Crystal record: Zn4Bi2S (P4/mmm)

This crystal was modelled from Mg4As2S (P4/mmm; itself a randomly generated crystal) by replacing Mg by Zn, then replacing As by Bi.

Method
We optimised the atoms and lattice with plane-wave PBE in VASP, keeping the symmetry. For comparison we relaxed it with the machine-learned potential MACE-MPA-0.

Computing times, on virtual CPUs of a shared server
Method | k-points | One run
PBE (VASP) | 7×7×7 | 3.2 min on 1 CPU
MACE-MPA-0 | n/a | under 1 s on 1 CPU
One run is the wall time to compute the 7-atom cell from scratch, at fixed geometry with those k-points, plus any analysis of its bands, orbitals and charges, which differs between methods.

A machine-learned potential finds that this structure, once disturbed, distorts and gains at least 221 meV per atom. The density of states is a broadened average over interpolated bands, and can be 20% or more from the value at the Fermi level itself. The formation energy's elemental references include the S8 molecule.

Properties
Property | Method and value
Formation energy (eV/atom) | PBE gives 0.213, MACE-MPA-0 gives 0.200
Volume per atom (Å³) | PBE gives 25.47, MACE-MPA-0 gives 25.47
Density of states at E_F (states/eV per atom) | PBE gives 0.39
Highest phonon at Γ (cm⁻¹) | MACE-MPA-0 gives 188

It has no band gap in PBE.

Stability
At 0 K, local-orbital PBE+D3 in the program CP2K finds it unstable, with imaginary vibration at the zone centre (down to 220i cm⁻¹). In PBE it is unstable against its elements.

Structure
The crystal is tetragonal (P4/mmm). Its primitive cell in POSCAR format:
Zn4Bi2S
1.0
5.6604 0 0
0 5.6604 0
0 0 5.5639
Zn S Bi
4 1 2
Direct
0 0 0.5
0.5 0 0
0.5 0.5 0.5
0 0.5 0
0.5 0.5 0
0.5 0 0.5
0 0.5 0.5